Relaxed surfaces of H2O12Cd5Hg5Ca2Cl2 (R3m)

Miller indices refer to the conventional cell with roughly a = 3.5 Å, c = 124.4 Å. A slab's termination, or an adsorbate's site, needn't be the most stable one. Unless it was free, the lattice is the bulk crystal's, which may come from another functional.

A (0001) slab (2 Ca, 5 Cd, 2 Cl, 2 H, 5 Hg and 12 O atoms), relaxed in r2SCAN+D3(BJ) with the first 22 atoms held:
28
Lattice="3.5384 0 0 -1.7692 3.0644 0 0 0 53.6725" pbc="T T F"
Hg 1.769 1.021 12.179
O 1.769 1.021 14.143
Ca 0 0 15.299
O 0 2.043 16.455
Hg 0 2.043 18.418
O 0 2.043 20.387
Cd 1.769 1.021 21.497
O 0 0 22.581
H 0 0 23.546
H 0 2.043 23.972
O 0 2.043 24.937
Cd 1.769 1.021 26.021
O 0 0 27.131
Hg 0 0 29.1
O 0 0 31.064
Ca 0 2.043 32.219
O 1.769 1.021 33.375
Hg 1.769 1.021 35.339
O 1.769 1.021 37.308
Cd 0 0 38.415
O 0 2.043 39.521
Hg 0 2.043 41.493
Cl 0 0 7.504
Cd 0 2.043 9.091
O 1.769 1.021 10.207
O 0 2.043 43.466
Cd 1.769 1.021 44.581
Cl 0 0 46.169

A (0001) slab (4 Ca, 10 Cd, 4 Cl, 4 H, 10 Hg and 24 O atoms), relaxed in r2SCAN+D3(BJ) with the first 30 atoms held:
56
Lattice="3.5384 0 0 -1.7692 3.0644 0 0 0 95.3737" pbc="T T F"
Cd 1.769 1.021 26.021
O 0 0 27.131
Hg 0 0 29.1
O 0 0 31.064
Ca 0 2.043 32.219
O 1.769 1.021 33.375
Hg 1.769 1.021 35.339
O 1.769 1.021 37.308
Cd 0 0 38.415
O 0 2.043 39.521
Hg 0 2.043 41.493
O 0 2.043 43.466
Cd 1.769 1.021 44.579
Cl 0 0 46.162
Cl 0 2.043 49.211
Cd 1.769 1.021 50.794
O 0 0 51.909
Hg 0 0 53.881
O 0 0 55.845
Ca 0 2.043 57
O 1.769 1.021 58.156
Hg 1.769 1.021 60.119
O 1.769 1.021 62.089
Cd 0 0 63.198
O 0 2.043 64.283
H 0 2.043 65.247
H 1.769 1.021 65.674
O 1.769 1.021 66.638
Cd 0 0 67.722
O 0 2.043 68.832
Cl 0 0 7.504
Cd 0 2.043 9.091
O 1.769 1.021 10.207
Hg 1.769 1.021 12.179
O 1.769 1.021 14.143
Ca 0 0 15.299
O 0 2.043 16.455
Hg 0 2.043 18.418
O 0 2.043 20.387
Cd 1.769 1.021 21.497
O 0 0 22.581
H 0 0 23.546
H 0 2.043 23.972
O 0 2.043 24.937
Hg 0 2.043 70.801
O 0 2.043 72.765
Ca 1.769 1.021 73.921
O 0 0 75.076
Hg 0 0 77.04
O 0 0 79.009
Cd 0 2.043 80.116
O 1.769 1.021 81.223
Hg 1.769 1.021 83.194
O 1.769 1.021 85.168
Cd 0 0 86.282
Cl 0 2.043 87.87
